Relaxed structures: P63mc BeO(10-10) on Fm-3m NaF(100)

6 cells of BeO(10-10) on 7 of NaF(100), with [2-42-3] along [01-3]; the film is strained by +3.8% and −1.1% in the plane and −0.5% along its normal. The learned potential PET-MAD placed the film on the substrate, for up to three pairs of terminations. DFT then relaxed up to 6 Å on each side of the interface, with the rest of the substrate held and the rest of the film rigid, and the same atoms of each slab alone.

The interface (84 Be, 56 F, 56 Na and 84 O atoms), relaxed in r2SCAN+rVV10:
280
Lattice="3.2144 6.4288 0 -9.6432 3.2144 0 0 0 46.08" pbc="T T F"
Na -1.607 1.605 6.635
F -6.427 3.213 6.599
F -3.212 3.213 6.599
F 0.002 3.213 6.599
Na -8.035 4.819 6.635
Na -4.821 4.819 6.635
Na -1.607 4.819 6.635
Na 1.608 4.819 6.635
F -6.427 6.427 6.599
F -3.212 6.427 6.599
F 0.002 6.427 6.599
Na -4.821 8.033 6.635
Na -1.607 8.033 6.635
F -6.427 9.641 6.599
F -4.814 1.611 8.915
F -1.6 1.611 8.915
Na -9.637 3.217 8.909
Na -6.423 3.217 8.909
Na -3.209 3.217 8.909
Na 0.006 3.217 8.909
F -8.028 4.825 8.915
F -4.814 4.825 8.915
F -1.6 4.825 8.915
F 1.615 4.825 8.915
Na -6.423 6.432 8.909
Na -3.209 6.432 8.909
Na 0.006 6.432 8.909
F -4.814 8.04 8.915
F 0 0 11.204
Na -4.822 1.607 11.204
Na -1.607 1.607 11.204
F -6.429 3.214 11.204
F -3.214 3.214 11.204
F 0 3.214 11.204
Na -8.036 4.822 11.204
Na -4.822 4.822 11.204
Na -1.607 4.822 11.204
Na 1.607 4.822 11.204
F -6.429 6.429 11.204
F -3.214 6.429 11.204
F 0 6.429 11.204
Na -4.822 8.036 11.204
Na 0 0 13.477
F -4.822 1.607 13.477
F -1.607 1.607 13.477
Na -6.429 3.214 13.477
Na -3.214 3.214 13.477
Na 0 3.214 13.477
F -8.036 4.822 13.477
F -4.822 4.822 13.477
F -1.607 4.822 13.477
F 1.607 4.822 13.477
Na -6.429 6.429 13.477
Na -3.214 6.429 13.477
Na 0 6.429 13.477
F -4.822 8.036 13.477
F 0 0 15.749
Na -4.822 1.607 15.749
Na -1.607 1.607 15.749
F -6.429 3.214 15.749
F -3.214 3.214 15.749
F 0 3.214 15.749
Na -8.036 4.822 15.749
Na -4.822 4.822 15.749
Na -1.607 4.822 15.749
Na 1.607 4.822 15.749
F -6.429 6.429 15.749
F -3.214 6.429 15.749
F 0 6.429 15.749
Na -4.822 8.036 15.749
F -4.826 1.613 17.975
F -1.583 1.589 18.041
Na -3.21 3.216 17.979
F -4.839 4.841 18.024
F -1.594 4.818 17.986
Na -3.219 6.437 18.005
Na 0.009 6.425 18.011
Na -9.633 3.215 18.083
Na -6.433 3.227 18.054
Na 0.007 3.206 18.063
F -8.035 4.826 18.111
F 1.625 4.814 18.08
Na -6.431 6.435 18.082
F -4.837 8.05 18.081
Na -4.809 1.627 20.188
F -3.206 3.212 20.171
Na -1.625 4.812 20.212
F -3.217 6.49 20.243
Na -1.63 1.565 20.327
Na -4.799 4.869 20.29
F 0.014 6.365 20.262
F 0.026 3.157 20.412
F -6.441 3.281 20.374
Na 1.578 4.799 20.374
Na -4.77 8.072 20.393
Na -8.019 4.825 20.466
F -6.443 6.502 20.557
F -6.408 9.592 20.586
F -4.773 1.661 22.302
F -1.689 4.761 22.349
Na -3.232 3.208 22.408
F -4.626 5.004 22.447
F -1.804 1.448 22.526
Na -0.216 6.359 22.597
Na -3.014 6.506 22.583
Na -0.315 3.077 22.793
Na -6.051 3.381 22.863
Na 3.046 6.406 22.992
Na -6.289 6.459 23.008
F -4.381 8.313 23.249
F 1.3 4.597 23.32
F -7.944 4.865 23.259
Be 0.861 4.311 24.902
Be -8.286 4.787 24.88
O -1.199 6.57 24.926
Be -4.599 8.476 24.871
O -0.174 1.186 24.98
O -4.976 2.834 24.962
O -0.672 3.87 24.958
O -5.548 5.5 25.019
O -6.123 8.152 25.002
Be -3.543 3.188 25.281
Be -4.098 5.838 25.256
Be 0.238 6.96 25.262
Be -0.922 2.426 25.631
O -7.422 3.561 25.58
Be -5.835 4.023 25.638
Be -1.463 5.081 25.584
O -7.962 6.279 25.618
O -3.669 7.319 25.622
Be -2.051 7.772 25.578
O -2.598 2.013 25.687
O -3.127 4.67 25.657
O 1.148 5.775 25.687
Be 2.782 6.179 25.683
Be -6.376 6.719 25.688
O -0.454 2.536 27.25
Be 1.151 2.935 27.194
Be -7.957 3.475 27.185
O -0.991 5.216 27.237
Be -4.214 7.256 27.245
O -1.523 7.892 27.233
Be -3.133 1.869 27.299
O -5.272 4.141 27.252
Be -3.673 4.559 27.3
Be 0.62 5.596 27.254
O -5.81 6.825 27.266
O -6.343 9.502 27.263
Be -0.697 1.079 27.993
Be -5.538 2.678 27.987
O -2.866 3.342 27.998
Be -1.227 3.755 27.984
O 1.422 4.4 27.989
O -7.686 4.938 27.968
Be -6.08 5.36 27.994
O -3.403 6.023 27.987
Be -1.775 6.43 27.982
O 0.884 7.085 28
Be -6.605 8.043 27.998
O -3.934 8.697 27.977
O -0.187 1.195 29.547
O -5.009 2.802 29.547
Be -3.396 3.215 29.544
O -0.723 3.874 29.547
Be 0.89 4.287 29.544
Be -8.217 4.822 29.544
O -5.544 5.481 29.547
Be -3.931 5.894 29.544
O -1.258 6.552 29.547
Be 0.355 6.965 29.544
O -6.08 8.159 29.547
Be -4.467 8.572 29.544
O -2.598 1.999 30.31
Be -0.985 2.411 30.313
O -7.419 3.606 30.31
Be -5.806 4.019 30.313
O -3.133 4.678 30.31
Be -1.52 5.09 30.313
O 1.152 5.749 30.31
Be 2.765 6.161 30.313
O -7.955 6.285 30.31
Be -6.342 6.697 30.313
O -3.669 7.356 30.31
Be -2.056 7.769 30.313
Be -3.128 1.876 31.86
O -0.455 2.534 31.863
Be 1.158 2.947 31.86
Be -7.949 3.483 31.86
O -5.276 4.141 31.863
Be -3.663 4.554 31.86
O -0.99 5.213 31.863
Be 0.623 5.626 31.86
O -5.812 6.82 31.863
Be -4.199 7.233 31.86
O -1.526 7.892 31.863
O -6.348 9.499 31.863
Be -0.717 1.072 32.629
Be -5.538 2.679 32.629
O -2.866 3.338 32.626
Be -1.252 3.751 32.629
O 1.42 4.41 32.626
O -7.687 4.945 32.626
Be -6.074 5.358 32.629
O -3.401 6.017 32.626
Be -1.788 6.429 32.629
O 0.884 7.088 32.626
Be -6.61 8.037 32.629
O -3.937 8.695 32.626
O -0.187 1.195 34.18
O -5.009 2.802 34.18
Be -3.396 3.215 34.176
O -0.723 3.874 34.18
Be 0.89 4.287 34.176
Be -8.217 4.822 34.176
O -5.544 5.481 34.18
Be -3.931 5.894 34.176
O -1.258 6.552 34.18
Be 0.355 6.965 34.176
O -6.08 8.159 34.18
Be -4.467 8.572 34.176
O -2.598 1.999 34.942
Be -0.985 2.411 34.945
O -7.419 3.606 34.942
Be -5.806 4.019 34.945
O -3.133 4.678 34.942
Be -1.52 5.09 34.945
O 1.152 5.749 34.942
Be 2.765 6.161 34.945
O -7.955 6.285 34.942
Be -6.342 6.697 34.945
O -3.669 7.356 34.942
Be -2.056 7.769 34.945
Be -3.114 1.881 36.501
O -0.45 2.533 36.499
Be 1.172 2.953 36.501
Be -7.936 3.488 36.501
O -5.271 4.14 36.499
Be -3.65 4.56 36.501
O -0.985 5.211 36.499
Be 0.636 5.631 36.501
O -5.807 6.819 36.499
Be -4.186 7.238 36.501
O -1.521 7.89 36.499
O -6.343 9.497 36.499
Be -0.727 1.067 37.213
Be -5.549 2.674 37.213
O -2.858 3.343 37.238
Be -1.263 3.746 37.213
O 1.428 4.414 37.238
O -7.679 4.95 37.238
Be -6.085 5.353 37.213
O -3.393 6.022 37.238
Be -1.799 6.424 37.213
O 0.893 7.093 37.238
Be -6.62 8.032 37.213
O -3.929 8.7 37.238
O -0.178 1.188 38.839
O -4.999 2.795 38.839
O -0.713 3.866 38.839
O -5.535 5.474 38.839
O -1.249 6.545 38.839
O -6.071 8.152 38.839
Be -3.374 3.229 38.893
Be 0.912 4.3 38.893
Be -8.196 4.836 38.893
Be -3.91 5.907 38.893
Be 0.376 6.979 38.893
Be -4.446 8.586 38.893
Be -1.117 2.378 39.292
Be -5.938 3.985 39.292
Be -1.653 5.057 39.292
Be 2.633 6.128 39.292
Be -6.474 6.664 39.292
Be -2.188 7.736 39.292
O -2.562 2.011 39.506
O -7.384 3.618 39.506
O -3.098 4.69 39.506
O 1.188 5.761 39.506
O -7.92 6.297 39.506
O -3.634 7.368 39.506

The strained slab of P63mc BeO(10-10) alone (84 Be and 84 O atoms), relaxed in r2SCAN+rVV10:
168
Lattice="3.2144 6.4288 0 -9.6432 3.2144 0 0 0 28" pbc="T T F"
O -0.155 1.208 6.731
O -4.976 2.815 6.731
O -0.691 3.887 6.731
O -5.512 5.494 6.731
O -1.226 6.565 6.731
O -6.048 8.172 6.731
Be -3.533 3.182 6.935
Be 0.753 4.254 6.934
Be -8.355 4.79 6.934
Be -4.069 5.861 6.935
Be 0.217 6.932 6.934
Be -4.604 8.54 6.934
Be -0.967 2.425 7.336
Be -5.789 4.032 7.336
Be -1.503 5.104 7.336
Be 2.783 6.175 7.336
Be -6.324 6.711 7.336
Be -2.039 7.782 7.336
O -2.596 1.992 7.394
O -7.418 3.599 7.394
O -3.132 4.67 7.394
O 1.154 5.742 7.394
O -7.953 6.278 7.394
O -3.667 7.349 7.394
Be -3.14 1.871 9.023
O -0.449 2.539 9.004
Be 1.146 2.943 9.023
Be -7.961 3.479 9.023
O -5.27 4.146 9.004
Be -3.675 4.55 9.023
O -0.985 5.218 9.004
Be 0.611 5.622 9.023
O -5.807 6.825 9.005
Be -4.211 7.228 9.023
O -1.52 7.896 9.004
O -6.342 9.504 9.004
Be -0.702 1.078 9.739
Be -5.524 2.685 9.739
O -2.863 3.337 9.742
Be -1.238 3.757 9.739
O 1.422 4.409 9.742
O -7.685 4.945 9.742
Be -6.059 5.364 9.739
O -3.399 6.016 9.742
Be -1.773 6.435 9.739
O 0.886 7.088 9.742
Be -6.595 8.043 9.739
O -3.936 8.694 9.742
O -0.187 1.196 11.303
O -5.008 2.803 11.303
Be -3.395 3.216 11.299
O -0.722 3.874 11.303
Be 0.891 4.287 11.299
Be -8.217 4.823 11.299
O -5.544 5.481 11.303
Be -3.931 5.895 11.299
O -1.258 6.553 11.303
Be 0.355 6.966 11.299
O -6.08 8.16 11.303
Be -4.467 8.573 11.299
O -2.597 2 12.065
Be -0.984 2.412 12.068
O -7.419 3.607 12.065
Be -5.806 4.019 12.068
O -3.133 4.678 12.065
Be -1.52 5.091 12.068
O 1.153 5.75 12.065
Be 2.766 6.162 12.068
O -7.955 6.285 12.065
Be -6.341 6.698 12.068
O -3.669 7.357 12.065
Be -2.056 7.769 12.068
Be -3.127 1.877 13.615
O -0.454 2.535 13.619
Be 1.159 2.948 13.615
Be -7.949 3.484 13.615
O -5.276 4.142 13.619
Be -3.663 4.555 13.615
O -0.99 5.214 13.619
Be 0.623 5.627 13.615
O -5.812 6.821 13.619
Be -4.199 7.234 13.615
O -1.526 7.892 13.619
O -6.348 9.499 13.619
Be -0.716 1.073 14.384
Be -5.538 2.68 14.384
O -2.865 3.339 14.381
Be -1.252 3.751 14.384
O 1.421 4.41 14.381
O -7.687 4.946 14.381
Be -6.074 5.359 14.384
O -3.401 6.018 14.381
Be -1.788 6.43 14.384
O 0.885 7.089 14.381
Be -6.609 8.037 14.384
O -3.937 8.696 14.381
O -0.187 1.196 15.935
O -5.008 2.803 15.935
Be -3.395 3.216 15.931
O -0.722 3.874 15.935
Be 0.891 4.287 15.931
Be -8.217 4.823 15.931
O -5.544 5.481 15.935
Be -3.931 5.895 15.931
O -1.258 6.553 15.935
Be 0.355 6.966 15.931
O -6.08 8.16 15.935
Be -4.467 8.573 15.931
O -2.597 2 16.698
Be -0.984 2.412 16.701
O -7.419 3.607 16.698
Be -5.806 4.019 16.701
O -3.133 4.678 16.698
Be -1.52 5.091 16.701
O 1.153 5.75 16.698
Be 2.766 6.162 16.701
O -7.955 6.285 16.698
Be -6.341 6.698 16.701
O -3.669 7.357 16.698
Be -2.056 7.769 16.701
Be -3.114 1.882 18.256
O -0.449 2.533 18.254
Be 1.172 2.953 18.256
Be -7.935 3.489 18.256
O -5.271 4.141 18.254
Be -3.649 4.56 18.256
O -0.985 5.212 18.254
Be 0.636 5.632 18.256
O -5.806 6.819 18.254
Be -4.185 7.239 18.256
O -1.521 7.891 18.254
O -6.342 9.498 18.254
Be -0.727 1.068 18.969
Be -5.548 2.675 18.969
O -2.857 3.344 18.994
Be -1.263 3.747 18.969
O 1.429 4.415 18.994
O -7.679 4.951 18.994
Be -6.084 5.354 18.969
O -3.393 6.022 18.994
Be -1.798 6.425 18.969
O 0.893 7.094 18.994
Be -6.62 8.032 18.969
O -3.929 8.701 18.994
O -0.177 1.189 20.594
O -4.999 2.796 20.594
Be -3.374 3.229 20.649
O -0.713 3.867 20.594
Be 0.912 4.301 20.649
Be -8.195 4.837 20.649
O -5.535 5.474 20.594
Be -3.91 5.908 20.649
O -1.249 6.546 20.594
Be 0.376 6.979 20.649
O -6.07 8.153 20.594
Be -4.445 8.587 20.649
Be -1.116 2.379 21.048
Be -5.938 3.986 21.048
Be -1.652 5.058 21.048
Be 2.634 6.129 21.048
Be -6.474 6.665 21.048
Be -2.188 7.736 21.048
O -2.562 2.012 21.262
O -7.383 3.619 21.262
O -3.098 4.69 21.262
O 1.188 5.762 21.262
O -7.919 6.298 21.262
O -3.633 7.369 21.262
